Relaxed structures from a DFT study of these cases:
- the (101)[010] symmetric tilt grain boundary in C11b WSi2; pulled along its normal at 0 K with the lateral lattice held, 24-site bicrystal 3.2 Å across at its narrowest with boundaries 12 Å apart
- a perfect crystal of C11b WSi2; pulled normal to (101) at 0 K with the lateral lattice held and no shear, in its smallest cell

They can include metastable forms, forms that only their symmetry keeps from distorting, and reference structures, such as a clean host or a free molecule. Many lattices were held, and may come from another functional. Learned potentials proposed many of the starting structures, and made any amorphous part.

A periodic cell (16 Si and 8 W atoms), relaxed in r2SCAN with the lattice held, which leaves a tensile stress of 0.2 GPa along z:
24
Lattice="3.2129 0 0 -1.6064 4.2211 0 0 0 23.9056" pbc="T T T"
W 2.408 0.32 0.006
Si -0.804 2.712 1.129
Si 0.802 0.92 1.961
W 0.802 3.339 3.01
Si 2.408 1.527 4.002
Si -0.804 3.916 4.991
W 0.802 2.111 5.982
Si 2.408 0.306 6.973
Si -0.804 2.696 7.962
W 0.802 0.884 8.954
Si 0.802 3.303 10.002
Si 2.409 1.511 10.834
W -0.804 3.902 11.958
Si 2.409 1.511 13.082
Si 0.802 3.302 13.914
W 0.802 0.884 14.962
Si -0.804 2.695 15.955
Si 2.409 0.306 16.943
W 0.802 2.111 17.935
Si -0.804 3.916 18.926
Si 2.409 1.527 19.915
W 0.802 3.339 20.908
Si 0.802 0.92 21.955
Si -0.805 2.711 22.787

A periodic cell (16 Si and 8 W atoms), relaxed in r2SCAN with the lattice held, which leaves a tensile stress of 13.2 GPa along z:
24
Lattice="3.2129 0 0 -1.6064 4.2211 0 0 0 24.6227" pbc="T T T"
W 2.407 0.347 0.007
Si -0.806 2.74 1.153
Si 0.801 0.932 2.022
W 0.801 3.344 3.098
Si 2.407 1.535 4.128
Si -0.805 3.912 5.137
W 0.801 2.106 6.163
Si 2.407 0.301 7.189
Si -0.806 2.679 8.198
W 0.801 0.869 9.228
Si 0.8 3.281 10.304
Si 2.407 1.473 11.172
W -0.806 3.866 12.319
Si 2.408 1.473 13.465
Si 0.801 3.281 14.333
W 0.801 0.869 15.409
Si -0.805 2.679 16.439
Si 2.407 0.301 17.448
W 0.801 2.107 18.474
Si -0.805 3.912 19.5
Si 2.408 1.535 20.51
W 0.801 3.344 21.539
Si 0.802 0.932 22.616
Si -0.805 2.74 23.484

A periodic cell (16 Si and 8 W atoms), relaxed in r2SCAN with the lattice held, which leaves a tensile stress of 23.6 GPa along z:
24
Lattice="3.2129 0 0 -1.6064 4.2211 0 0 0 25.3399" pbc="T T T"
W 2.411 0.381 0.006
Si -0.801 2.775 1.176
Si 0.805 0.951 2.078
W 0.805 3.36 3.183
Si 2.412 1.553 4.251
Si -0.801 3.919 5.28
W 0.806 2.114 6.341
Si 2.412 0.309 7.402
Si -0.801 2.674 8.432
W 0.806 0.867 9.499
Si 0.805 3.276 10.604
Si 2.411 1.452 11.507
W -0.802 3.845 12.676
Si 2.411 1.452 13.845
Si 0.804 3.276 14.748
W 0.804 0.867 15.853
Si -0.803 2.674 16.92
Si 2.41 0.308 17.95
W 0.804 2.113 19.01
Si -0.802 3.918 20.072
Si 2.41 1.552 21.101
W 0.804 3.36 22.168
Si 0.804 0.951 23.274
Si -0.802 2.774 24.176

A periodic cell (16 Si and 8 W atoms), relaxed in r2SCAN with the lattice held, which leaves a tensile stress of 31.6 GPa along z:
24
Lattice="3.2129 0 0 -1.6064 4.2211 0 0 0 26.057" pbc="T T T"
W 2.416 0.401 0.006
Si -0.797 2.796 1.2
Si 0.809 0.958 2.134
W 0.809 3.366 3.271
Si 2.415 1.561 4.375
Si -0.798 3.918 5.423
W 0.809 2.114 6.52
Si 2.415 0.31 7.618
Si -0.799 2.667 8.666
W 0.808 0.862 9.77
Si 0.808 3.27 10.907
Si 2.414 1.433 11.841
W -0.799 3.828 13.034
Si 2.413 1.433 14.228
Si 0.808 3.271 15.162
W 0.808 0.863 16.299
Si -0.799 2.668 17.403
Si 2.414 0.312 18.451
W 0.809 2.116 19.548
Si -0.798 3.919 20.647
Si 2.415 1.563 21.695
W 0.809 3.367 22.798
Si 0.809 0.959 23.935
Si -0.797 2.796 24.87

A periodic cell (16 Si and 8 W atoms), relaxed in r2SCAN with the lattice held, which leaves a tensile stress of 37.3 GPa along z:
24
Lattice="3.2129 0 0 -1.6064 4.2211 0 0 0 26.7742" pbc="T T T"
W 2.415 0.402 0.005
Si -0.797 2.804 1.223
Si 0.809 0.955 2.19
W 0.809 3.365 3.363
Si 2.416 1.563 4.5
Si -0.798 3.917 5.563
W 0.809 2.115 6.698
Si 2.416 0.313 7.835
Si -0.798 2.667 8.898
W 0.808 0.864 10.034
Si 0.809 3.274 11.207
Si 2.415 1.425 12.175
W -0.798 3.828 13.393
Si 2.415 1.425 14.611
Si 0.809 3.274 15.578
W 0.809 0.864 16.75
Si -0.798 2.667 17.887
Si 2.416 0.313 18.95
W 0.809 2.115 20.085
Si -0.798 3.917 21.222
Si 2.416 1.563 22.284
W 0.809 3.365 23.42
Si 0.808 0.956 24.594
Si -0.797 2.804 25.561

A periodic cell (16 Si and 8 W atoms), relaxed in r2SCAN with the lattice held, which leaves a tensile stress of 40.8 GPa along z:
24
Lattice="3.2129 0 0 -1.6064 4.2211 0 0 0 27.4914" pbc="T T T"
W 2.413 0.394 -0.001
Si -0.8 2.805 1.247
Si 0.806 0.943 2.252
W 0.805 3.354 3.476
Si 2.412 1.553 4.629
Si -0.802 3.91 5.702
W 0.804 2.109 6.872
Si 2.411 0.309 8.043
Si -0.802 2.667 9.116
W 0.805 0.865 10.269
Si 0.806 3.276 11.493
Si 2.412 1.414 12.499
W -0.801 3.825 13.744
Si 2.412 1.414 14.992
Si 0.807 3.277 15.998
W 0.807 0.866 17.222
Si -0.8 2.668 18.375
Si 2.414 0.309 19.447
W 0.807 2.111 20.618
Si -0.8 3.911 21.79
Si 2.415 1.553 22.862
W 0.808 3.355 24.015
Si 0.807 0.944 25.239
Si -0.798 2.806 26.246

A periodic cell (16 Si and 8 W atoms), relaxed in r2SCAN with the lattice held, which leaves a tensile stress of 41.2 GPa along z:
24
Lattice="3.2129 0 0 -1.6064 4.2211 0 0 0 27.6707" pbc="T T T"
Si -0.804 2.803 1.25
Si 0.802 0.934 2.269
W 0.801 3.344 3.52
Si 2.408 1.542 4.667
Si -0.806 3.905 5.739
W 0.801 2.103 6.919
Si 2.408 0.303 8.096
Si -0.807 2.663 9.17
W 0.801 0.862 10.326
Si 0.8 3.272 11.564
Si 2.406 1.407 12.577
W -0.806 3.818 13.833
Si 2.406 1.407 15.084
Si 0.8 3.272 16.098
W 0.8 0.862 17.335
Si -0.806 2.663 18.489
Si 2.407 0.304 19.564
W 0.8 2.105 20.74
Si -0.806 3.905 21.919
Si 2.408 1.543 22.991
W 0.802 3.344 24.139
Si 0.802 0.934 25.388
Si -0.804 2.802 26.406
W 2.409 0.391 27.664

A periodic cell (16 Si and 8 W atoms), relaxed in PBEsol with the lattice held, which leaves a tensile stress of 0.5 GPa along z:
24
Lattice="3.2097 0 0 -1.6048 4.2168 0 0 0 23.8817" pbc="T T T"
Si -0.81 2.685 1.12
Si 0.796 0.902 1.951
W 0.796 3.322 2.997
Si 2.4 1.513 3.988
Si -0.809 3.908 4.976
W 0.795 2.106 5.965
Si 2.4 0.304 6.955
Si -0.809 2.7 7.943
W 0.795 0.891 8.934
Si 0.795 3.311 9.98
Si 2.4 1.527 10.811
W -0.809 3.914 11.936
Si 2.401 1.527 13.061
Si 0.796 3.311 13.892
W 0.796 0.891 14.938
Si -0.809 2.7 15.929
Si 2.4 0.304 16.917
W 0.796 2.106 17.907
Si -0.809 3.908 18.896
Si 2.4 1.513 19.884
W 0.796 3.322 20.875
Si 0.796 0.902 21.921
Si -0.809 2.685 22.752
W 2.4 0.298 23.877

A periodic cell (16 Si and 8 W atoms), relaxed in PBEsol with the lattice held, which leaves a tensile stress of 13.1 GPa along z:
24
Lattice="3.2097 0 0 -1.6048 4.2168 0 0 0 24.5981" pbc="T T T"
Si -0.82 2.72 1.142
Si 0.786 0.92 2.01
W 0.785 3.334 3.083
Si 2.39 1.526 4.109
Si -0.819 3.911 5.12
W 0.785 2.108 6.143
Si 2.39 0.306 7.166
Si -0.819 2.691 8.176
W 0.785 0.883 9.203
Si 0.785 3.297 10.276
Si 2.389 1.497 11.145
W -0.818 3.884 12.293
Si 2.393 1.497 13.441
Si 0.787 3.298 14.31
W 0.788 0.884 15.382
Si -0.817 2.691 16.409
Si 2.392 0.306 17.419
W 0.788 2.109 18.442
Si -0.817 3.911 19.465
Si 2.392 1.526 20.475
W 0.788 3.334 21.502
Si 0.788 0.92 22.575
Si -0.817 2.72 23.444
W 2.391 0.333 24.592

A periodic cell (16 Si and 8 W atoms), relaxed in PBEsol with the lattice held, which leaves a tensile stress of 23.1 GPa along z:
24
Lattice="3.2097 0 0 -1.6048 4.2168 0 0 0 25.3146" pbc="T T T"
Si -0.818 2.745 1.167
Si 0.787 0.93 2.072
W 0.786 3.34 3.173
Si 2.391 1.535 4.235
Si -0.818 3.91 5.266
W 0.787 2.108 6.324
Si 2.391 0.306 7.381
Si -0.818 2.681 8.413
W 0.787 0.876 9.474
Si 0.786 3.286 10.576
Si 2.391 1.471 11.48
W -0.819 3.858 12.652
Si 2.39 1.472 13.825
Si 0.786 3.286 14.729
W 0.786 0.876 15.831
Si -0.819 2.681 16.892
Si 2.391 0.305 17.923
W 0.786 2.108 18.981
Si -0.819 3.91 20.039
Si 2.391 1.534 21.07
W 0.785 3.34 22.131
Si 0.786 0.93 23.233
Si -0.819 2.745 24.138
W 2.391 0.358 25.31

A periodic cell (16 Si and 8 W atoms), relaxed in PBEsol with the lattice held, which leaves a tensile stress of 30.6 GPa along z:
24
Lattice="3.2097 0 0 -1.6048 4.2168 0 0 0 26.031" pbc="T T T"
Si -0.823 2.759 1.188
Si 0.782 0.93 2.127
W 0.782 3.34 3.261
Si 2.387 1.537 4.354
Si -0.822 3.906 5.406
W 0.782 2.105 6.499
Si 2.387 0.304 7.591
Si -0.823 2.672 8.643
W 0.783 0.87 9.737
Si 0.782 3.279 10.869
Si 2.387 1.451 11.808
W -0.823 3.841 13.006
Si 2.386 1.451 14.204
Si 0.782 3.279 15.142
W 0.782 0.87 16.275
Si -0.823 2.672 17.369
Si 2.387 0.303 18.421
W 0.783 2.105 19.514
Si -0.822 3.906 20.606
Si 2.388 1.537 21.658
W 0.782 3.34 22.752
Si 0.782 0.93 23.885
Si -0.822 2.758 24.824
W 2.387 0.368 26.022

A periodic cell (16 Si and 8 W atoms), relaxed in PBEsol with the lattice held, which leaves a tensile stress of 35.7 GPa along z:
24
Lattice="3.2097 0 0 -1.6048 4.2168 0 0 0 26.7475" pbc="T T T"
Si -0.821 2.771 1.211
Si 0.783 0.931 2.184
W 0.784 3.341 3.356
Si 2.389 1.54 4.475
Si -0.821 3.908 5.545
W 0.784 2.109 6.672
Si 2.389 0.309 7.799
Si -0.821 2.677 8.869
W 0.784 0.876 9.989
Si 0.785 3.286 11.16
Si 2.389 1.446 12.134
W -0.82 3.843 13.359
Si 2.389 1.447 14.585
Si 0.785 3.287 15.558
W 0.785 0.877 16.729
Si -0.821 2.678 17.849
Si 2.39 0.309 18.92
W 0.784 2.109 20.046
Si -0.821 3.908 21.173
Si 2.389 1.54 22.243
W 0.784 3.341 23.363
Si 0.783 0.931 24.534
Si -0.821 2.771 25.507
W 2.388 0.374 26.733

A periodic cell (16 Si and 8 W atoms), relaxed in PBEsol with the lattice held, which leaves a tensile stress of 38.5 GPa along z:
24
Lattice="3.2097 0 0 -1.6048 4.2168 0 0 0 27.4639" pbc="T T T"
Si -0.819 2.779 1.24
Si 0.785 0.922 2.253
W 0.786 3.33 3.484
Si 2.391 1.529 4.606
Si -0.819 3.903 5.69
W 0.786 2.103 6.842
Si 2.391 0.304 7.996
Si -0.82 2.678 9.08
W 0.786 0.877 10.202
Si 0.785 3.285 11.432
Si 2.39 1.428 12.449
W -0.818 3.828 13.705
Si 2.391 1.43 14.973
Si 0.786 3.289 15.991
W 0.787 0.881 17.226
Si -0.819 2.682 18.345
Si 2.392 0.306 19.429
W 0.786 2.106 20.582
Si -0.819 3.905 21.734
Si 2.391 1.532 22.818
W 0.786 3.333 23.942
Si 0.785 0.925 25.168
Si -0.819 2.78 26.183
W 2.39 0.381 27.44

A periodic cell (16 Si and 8 W atoms), relaxed in RPBE with the lattice held, which leaves a tensile stress of 0.5 GPa along z:
24
Lattice="3.2447 0 0 -1.6223 4.2628 0 0 0 24.1421" pbc="T T T"
W 2.429 0.311 0.002
Si -0.816 2.72 1.137
Si 0.807 0.919 1.977
W 0.807 3.362 3.035
Si 2.429 1.532 4.038
Si -0.816 3.952 5.038
W 0.806 2.129 6.038
Si 2.428 0.306 7.039
Si -0.816 2.727 8.038
W 0.806 0.897 9.04
Si 0.806 3.34 10.098
Si 2.428 1.538 10.938
W -0.816 3.948 12.073
Si 2.428 1.538 13.208
Si 0.806 3.34 14.048
W 0.806 0.896 15.106
Si -0.816 2.727 16.108
Si 2.429 0.306 17.108
W 0.807 2.129 18.109
Si -0.815 3.953 19.109
Si 2.429 1.532 20.109
W 0.807 3.363 21.111
Si 0.808 0.919 22.169
Si -0.815 2.721 23.009

A periodic cell (16 Si and 8 W atoms), relaxed in RPBE with the lattice held, which leaves a tensile stress of 12.1 GPa along z:
24
Lattice="3.2447 0 0 -1.6223 4.2628 0 0 0 24.8664" pbc="T T T"
W 2.428 0.34 0.003
Si -0.818 2.751 1.16
Si 0.805 0.932 2.038
W 0.805 3.369 3.123
Si 2.427 1.541 4.162
Si -0.817 3.95 5.183
W 0.805 2.127 6.219
Si 2.427 0.303 7.253
Si -0.818 2.713 8.274
W 0.804 0.884 9.314
Si 0.804 3.322 10.399
Si 2.426 1.504 11.277
W -0.818 3.915 12.435
Si 2.428 1.504 13.593
Si 0.805 3.322 14.471
W 0.805 0.884 15.556
Si -0.817 2.713 16.596
Si 2.427 0.304 17.616
W 0.805 2.127 18.652
Si -0.816 3.95 19.687
Si 2.428 1.542 20.708
W 0.806 3.37 21.747
Si 0.806 0.932 22.833
Si -0.816 2.75 23.711

A periodic cell (16 Si and 8 W atoms), relaxed in RPBE with the lattice held, which leaves a tensile stress of 21.2 GPa along z:
24
Lattice="3.2447 0 0 -1.6223 4.2628 0 0 0 25.5906" pbc="T T T"
Si -0.815 2.769 1.179
Si 0.807 0.936 2.091
W 0.806 3.371 3.206
Si 2.429 1.545 4.281
Si -0.816 3.945 5.324
W 0.806 2.122 6.393
Si 2.428 0.299 7.463
Si -0.816 2.699 8.505
W 0.806 0.873 9.58
Si 0.806 3.308 10.695
Si 2.428 1.474 11.608
W -0.817 3.886 12.791
Si 2.427 1.474 13.973
Si 0.805 3.308 14.886
W 0.805 0.872 16.001
Si -0.817 2.698 17.076
Si 2.427 0.298 18.118
W 0.805 2.121 19.189
Si -0.817 3.944 20.259
Si 2.428 1.545 21.301
W 0.804 3.37 22.376
Si 0.805 0.935 23.491
Si -0.818 2.769 24.403
W 2.428 0.357 25.586

A periodic cell (16 Si and 8 W atoms), relaxed in RPBE with the lattice held, which leaves a tensile stress of 28.0 GPa along z:
24
Lattice="3.2447 0 0 -1.6223 4.2628 0 0 0 26.3149" pbc="T T T"
Si -0.818 2.786 1.204
Si 0.803 0.939 2.151
W 0.803 3.374 3.298
Si 2.426 1.551 4.406
Si -0.819 3.944 5.468
W 0.803 2.123 6.575
Si 2.425 0.302 7.681
Si -0.82 2.694 8.743
W 0.803 0.872 9.851
Si 0.803 3.307 10.999
Si 2.424 1.46 11.946
W -0.82 3.877 13.154
Si 2.426 1.46 14.362
Si 0.804 3.307 15.309
W 0.804 0.872 16.456
Si -0.819 2.695 17.564
Si 2.426 0.301 18.626
W 0.804 2.123 19.732
Si -0.818 3.945 20.838
Si 2.427 1.552 21.901
W 0.804 3.375 23.008
Si 0.804 0.939 24.156
Si -0.818 2.786 25.102
W 2.426 0.369 26.31

A periodic cell (16 Si and 8 W atoms), relaxed in RPBE with the lattice held, which leaves a tensile stress of 32.5 GPa along z:
24
Lattice="3.2447 0 0 -1.6223 4.2628 0 0 0 27.0392" pbc="T T T"
Si -0.82 2.799 1.227
Si 0.802 0.94 2.209
W 0.803 3.377 3.397
Si 2.426 1.556 4.531
Si -0.82 3.949 5.609
W 0.803 2.129 6.75
Si 2.425 0.31 7.892
Si -0.821 2.703 8.971
W 0.802 0.882 10.104
Si 0.802 3.319 11.292
Si 2.423 1.46 12.274
W -0.82 3.886 13.51
Si 2.425 1.46 14.747
Si 0.803 3.319 15.728
W 0.802 0.882 16.915
Si -0.821 2.703 18.049
Si 2.425 0.31 19.128
W 0.802 2.13 20.269
Si -0.82 3.949 21.411
Si 2.425 1.556 22.49
W 0.802 3.377 23.623
Si 0.802 0.94 24.811
Si -0.82 2.799 25.793
W 2.425 0.374 27.029

A periodic cell (16 Si and 8 W atoms), relaxed in RPBE with the lattice held, which leaves a tensile stress of 34.8 GPa along z:
24
Lattice="3.2447 0 0 -1.6223 4.2628 0 0 0 27.7634" pbc="T T T"
Si -0.828 2.806 1.265
Si 0.795 0.925 2.291
W 0.794 3.359 3.563
Si 2.418 1.54 4.686
Si -0.828 3.945 5.776
W 0.795 2.125 6.944
Si 2.418 0.306 8.11
Si -0.827 2.705 9.202
W 0.796 0.884 10.337
Si 0.796 3.319 11.582
Si 2.417 1.446 12.602
W -0.825 3.873 13.868
Si 2.421 1.449 15.145
Si 0.799 3.325 16.164
W 0.798 0.891 17.415
Si -0.824 2.712 18.548
Si 2.421 0.312 19.639
W 0.798 2.131 20.802
Si -0.824 3.951 21.972
Si 2.421 1.552 23.066
W 0.797 3.374 24.194
Si 0.799 0.939 25.445
Si -0.822 2.813 26.475
W 2.419 0.382 27.728

A periodic cell (2 Si and 1 W atoms), relaxed in r2SCAN with the lattice held, which leaves a tensile stress of 0.0 GPa along z:
3
Lattice="-3.2129 0 0 0 1.2227 -2.9711 -1.6064 -4.2211 0" pbc="T T T"
Si -1.606 -0.582 -1.977
Si -3.213 -2.417 -0.994
W 0 0 0

A periodic cell (2 Si and 1 W atoms), relaxed in r2SCAN with the lattice held, which leaves a tensile stress of 13.1 GPa along z:
3
Lattice="-3.2129 0 0 0 1.2227 -3.0602 -1.6064 -4.2211 0" pbc="T T T"
Si -1.606 -0.579 -2.032
Si -3.213 -2.419 -1.028
W 0 0 0

A periodic cell (2 Si and 1 W atoms), relaxed in r2SCAN with the lattice held, which leaves a tensile stress of 23.5 GPa along z:
3
Lattice="-3.2129 0 0 0 1.2227 -3.1494 -1.6064 -4.2211 0" pbc="T T T"
Si -1.606 -0.576 -2.087
Si -3.213 -2.422 -1.062
W 0 0 0

A periodic cell (2 Si and 1 W atoms), relaxed in r2SCAN with the lattice held, which leaves a tensile stress of 31.4 GPa along z:
3
Lattice="-3.2129 0 0 0 1.2227 -3.2385 -1.6064 -4.2211 0" pbc="T T T"
Si -1.606 -0.573 -2.142
Si -3.213 -2.425 -1.097
W 0 0 0

A periodic cell (2 Si and 1 W atoms), relaxed in r2SCAN with the lattice held, which leaves a tensile stress of 37.2 GPa along z:
3
Lattice="-3.2129 0 0 0 1.2227 -3.3276 -1.6064 -4.2211 0" pbc="T T T"
Si -1.606 -0.57 -2.195
Si -3.213 -2.428 -1.132
W 0 0 0

A periodic cell (2 Si and 1 W atoms), relaxed in r2SCAN with the lattice held, which leaves a tensile stress of 41.4 GPa along z:
3
Lattice="-3.2129 0 0 0 1.2227 -3.4168 -1.6064 -4.2211 0" pbc="T T T"
Si -1.606 -0.569 -2.249
Si -3.213 -2.429 -1.168
W 0 0 0

A periodic cell (2 Si and 1 W atoms), relaxed in r2SCAN with the lattice held, which leaves a tensile stress of 44.0 GPa along z:
3
Lattice="-3.2129 0 0 0 1.2227 -3.5059 -1.6064 -4.2211 0" pbc="T T T"
Si -1.606 -0.567 -2.304
Si -3.213 -2.431 -1.202
W 0 0 0

A periodic cell (2 Si and 1 W atoms), relaxed in r2SCAN with the lattice held, which leaves a tensile stress of 45.2 GPa along z:
3
Lattice="-3.2129 0 0 0 1.2227 -3.595 -1.6064 -4.2211 0" pbc="T T T"
Si -1.607 -0.565 -2.359
Si -3.213 -2.433 -1.236
W 0 0 0

A periodic cell (2 Si and 1 W atoms), relaxed in r2SCAN with the lattice held, which leaves a tensile stress of 45.6 GPa along z:
3
Lattice="-3.2129 0 0 0 1.2227 -3.6842 -1.6064 -4.2211 0" pbc="T T T"
Si -1.607 -0.561 -2.418
Si -3.213 -2.437 -1.266
W 0 0 0

A periodic cell (2 Si and 1 W atoms), relaxed in r2SCAN with the lattice held, which leaves a tensile stress of 44.7 GPa along z:
3
Lattice="-3.2129 0 0 0 1.2227 -3.7733 -1.6064 -4.2211 0" pbc="T T T"
Si -1.607 -0.551 -2.514
Si -3.212 -2.447 -1.259
W 0 0 0

A periodic cell (2 Si and 1 W atoms), relaxed in r2SCAN with the lattice held, which leaves a tensile stress of 45.4 GPa along z:
3
Lattice="-3.2129 0 0 0 1.2227 -3.7287 -1.6064 -4.2211 0" pbc="T T T"
Si -1.607 -0.557 -2.46
Si -3.212 -2.441 -1.269
W 0 0 0

A periodic cell (2 Si and 1 W atoms), relaxed in r2SCAN with the lattice held, which leaves a tensile stress of 45.5 GPa along z:
3
Lattice="-3.2129 0 0 0 1.2227 -3.7065 -1.6064 -4.2211 0" pbc="T T T"
Si -1.607 -0.559 -2.436
Si -3.212 -2.439 -1.271
W 0 0 0

A periodic cell (2 Si and 1 W atoms), relaxed in PBEsol with the lattice held, which leaves a tensile stress of 0.5 GPa along z:
3
Lattice="-3.2097 0 0 0 1.2215 -2.9681 -1.6048 -4.2168 0" pbc="T T T"
Si -1.605 -0.583 -1.975
Si -3.21 -2.412 -0.993
W 0 0 0

A periodic cell (2 Si and 1 W atoms), relaxed in PBEsol with the lattice held, which leaves a tensile stress of 13.1 GPa along z:
3
Lattice="-3.2097 0 0 0 1.2215 -3.0572 -1.6048 -4.2168 0" pbc="T T T"
Si -1.605 -0.581 -2.031
Si -3.21 -2.414 -1.026
W 0 0 0

A periodic cell (2 Si and 1 W atoms), relaxed in PBEsol with the lattice held, which leaves a tensile stress of 23.1 GPa along z:
3
Lattice="-3.2097 0 0 0 1.2215 -3.1462 -1.6048 -4.2168 0" pbc="T T T"
Si -1.605 -0.579 -2.087
Si -3.21 -2.417 -1.059
W 0 0 0

A periodic cell (2 Si and 1 W atoms), relaxed in PBEsol with the lattice held, which leaves a tensile stress of 30.7 GPa along z:
3
Lattice="-3.2097 0 0 0 1.2215 -3.2353 -1.6048 -4.2168 0" pbc="T T T"
Si -1.605 -0.576 -2.143
Si -3.21 -2.419 -1.092
W 0 0 0

A periodic cell (2 Si and 1 W atoms), relaxed in PBEsol with the lattice held, which leaves a tensile stress of 36.2 GPa along z:
3
Lattice="-3.2097 0 0 0 1.2215 -3.3243 -1.6048 -4.2168 0" pbc="T T T"
Si -1.605 -0.575 -2.198
Si -3.21 -2.421 -1.126
W 0 0 0

A periodic cell (2 Si and 1 W atoms), relaxed in PBEsol with the lattice held, which leaves a tensile stress of 40.0 GPa along z:
3
Lattice="-3.2097 0 0 0 1.2215 -3.4134 -1.6048 -4.2168 0" pbc="T T T"
Si -1.605 -0.574 -2.254
Si -3.21 -2.422 -1.159
W 0 0 0

A periodic cell (2 Si and 1 W atoms), relaxed in PBEsol with the lattice held, which leaves a tensile stress of 42.5 GPa along z:
3
Lattice="-3.2097 0 0 0 1.2215 -3.5024 -1.6048 -4.2168 0" pbc="T T T"
Si -1.605 -0.572 -2.312
Si -3.21 -2.423 -1.19
W 0 0 0

A periodic cell (2 Si and 1 W atoms), relaxed in PBEsol with the lattice held, which leaves a tensile stress of 43.6 GPa along z:
3
Lattice="-3.2097 0 0 0 1.2215 -3.5915 -1.6048 -4.2168 0" pbc="T T T"
Si -1.605 -0.569 -2.37
Si -3.209 -2.426 -1.221
W 0 0 0

A periodic cell (2 Si and 1 W atoms), relaxed in PBEsol with the lattice held, which leaves a tensile stress of 43.7 GPa along z:
3
Lattice="-3.2097 0 0 0 1.2215 -3.6805 -1.6048 -4.2168 0" pbc="T T T"
Si -1.605 -0.564 -2.438
Si -3.209 -2.431 -1.243
W 0 0 0

A periodic cell (2 Si and 1 W atoms), relaxed in PBEsol with the lattice held, which leaves a tensile stress of 42.8 GPa along z:
3
Lattice="-3.2097 0 0 0 1.2215 -3.7695 -1.6048 -4.2168 0" pbc="T T T"
Si -1.606 -0.556 -2.527
Si -3.209 -2.44 -1.242
W 0 0 0

A periodic cell (2 Si and 1 W atoms), relaxed in PBEsol with the lattice held, which leaves a tensile stress of 38.8 GPa along z:
3
Lattice="-3.2097 0 0 0 1.2215 -3.8586 -1.6048 -4.2168 0" pbc="T T T"
Si -1.605 -0.541 -2.694
Si -3.21 -2.454 -1.164
W 0 0 0

A periodic cell (2 Si and 1 W atoms), relaxed in PBEsol with the lattice held, which leaves a tensile stress of 43.4 GPa along z:
3
Lattice="-3.2097 0 0 0 1.2215 -3.725 -1.6048 -4.2168 0" pbc="T T T"
Si -1.605 -0.561 -2.478
Si -3.209 -2.435 -1.247
W 0 0 0

A periodic cell (2 Si and 1 W atoms), relaxed in PBEsol with the lattice held, which leaves a tensile stress of 43.6 GPa along z:
3
Lattice="-3.2097 0 0 0 1.2215 -3.7028 -1.6048 -4.2168 0" pbc="T T T"
Si -1.605 -0.563 -2.456
Si -3.209 -2.433 -1.247
W 0 0 0

A periodic cell (2 Si and 1 W atoms), relaxed in RPBE with the lattice held, which leaves a tensile stress of 0.3 GPa along z:
3
Lattice="-3.2447 0 0 0 1.2348 -3.0005 -1.6223 -4.2628 0" pbc="T T T"
Si -1.622 -0.589 -1.997
Si -3.245 -2.439 -1.004
W 0 0 0

A periodic cell (2 Si and 1 W atoms), relaxed in RPBE with the lattice held, which leaves a tensile stress of 11.9 GPa along z:
3
Lattice="-3.2447 0 0 0 1.2348 -3.0905 -1.6223 -4.2628 0" pbc="T T T"
Si -1.622 -0.587 -2.053
Si -3.245 -2.441 -1.037
W 0 0 0

A periodic cell (2 Si and 1 W atoms), relaxed in RPBE with the lattice held, which leaves a tensile stress of 21.1 GPa along z:
3
Lattice="-3.2447 0 0 0 1.2348 -3.1805 -1.6223 -4.2628 0" pbc="T T T"
Si -1.622 -0.585 -2.11
Si -3.245 -2.443 -1.071
W 0 0 0

A periodic cell (2 Si and 1 W atoms), relaxed in RPBE with the lattice held, which leaves a tensile stress of 28.0 GPa along z:
3
Lattice="-3.2447 0 0 0 1.2348 -3.2706 -1.6223 -4.2628 0" pbc="T T T"
Si -1.622 -0.582 -2.166
Si -3.245 -2.446 -1.105
W 0 0 0

A periodic cell (2 Si and 1 W atoms), relaxed in RPBE with the lattice held, which leaves a tensile stress of 32.9 GPa along z:
3
Lattice="-3.2447 0 0 0 1.2348 -3.3606 -1.6223 -4.2628 0" pbc="T T T"
Si -1.622 -0.58 -2.221
Si -3.245 -2.447 -1.14
W 0 0 0

A periodic cell (2 Si and 1 W atoms), relaxed in RPBE with the lattice held, which leaves a tensile stress of 36.5 GPa along z:
3
Lattice="-3.2447 0 0 0 1.2348 -3.4506 -1.6223 -4.2628 0" pbc="T T T"
Si -1.623 -0.579 -2.277
Si -3.245 -2.449 -1.174
W 0 0 0

A periodic cell (2 Si and 1 W atoms), relaxed in RPBE with the lattice held, which leaves a tensile stress of 38.6 GPa along z:
3
Lattice="-3.2447 0 0 0 1.2348 -3.5406 -1.6223 -4.2628 0" pbc="T T T"
Si -1.623 -0.578 -2.335
Si -3.244 -2.45 -1.206
W 0 0 0

A periodic cell (2 Si and 1 W atoms), relaxed in RPBE with the lattice held, which leaves a tensile stress of 39.6 GPa along z:
3
Lattice="-3.2447 0 0 0 1.2348 -3.6306 -1.6223 -4.2628 0" pbc="T T T"
Si -1.623 -0.575 -2.394
Si -3.244 -2.453 -1.237
W 0 0 0

A periodic cell (2 Si and 1 W atoms), relaxed in RPBE with the lattice held, which leaves a tensile stress of 39.7 GPa along z:
3
Lattice="-3.2447 0 0 0 1.2348 -3.7206 -1.6223 -4.2628 0" pbc="T T T"
Si -1.623 -0.569 -2.465
Si -3.244 -2.459 -1.256
W 0 0 0

A periodic cell (2 Si and 1 W atoms), relaxed in RPBE with the lattice held, which leaves a tensile stress of 38.5 GPa along z:
3
Lattice="-3.2447 0 0 0 1.2348 -3.8107 -1.6223 -4.2628 0" pbc="T T T"
Si -1.623 -0.559 -2.571
Si -3.244 -2.469 -1.24
W 0 0 0

A periodic cell (2 Si and 1 W atoms), relaxed in RPBE with the lattice held, which leaves a tensile stress of 30.7 GPa along z:
3
Lattice="-3.2447 0 0 0 1.2348 -3.9007 -1.6223 -4.2628 0" pbc="T T T"
Si -1.623 -0.546 -2.827
Si -3.244 -2.482 -1.074
W 0 0 0

A periodic cell (2 Si and 1 W atoms), relaxed in RPBE with the lattice held, which leaves a tensile stress of 39.3 GPa along z:
3
Lattice="-3.2447 0 0 0 1.2348 -3.7656 -1.6223 -4.2628 0" pbc="T T T"
Si -1.623 -0.565 -2.51
Si -3.244 -2.463 -1.255
W 0 0 0

A periodic cell (2 Si and 1 W atoms), relaxed in RPBE with the lattice held, which leaves a tensile stress of 39.6 GPa along z:
3
Lattice="-3.2447 0 0 0 1.2348 -3.7431 -1.6223 -4.2628 0" pbc="T T T"
Si -1.623 -0.568 -2.486
Si -3.244 -2.46 -1.257
W 0 0 0
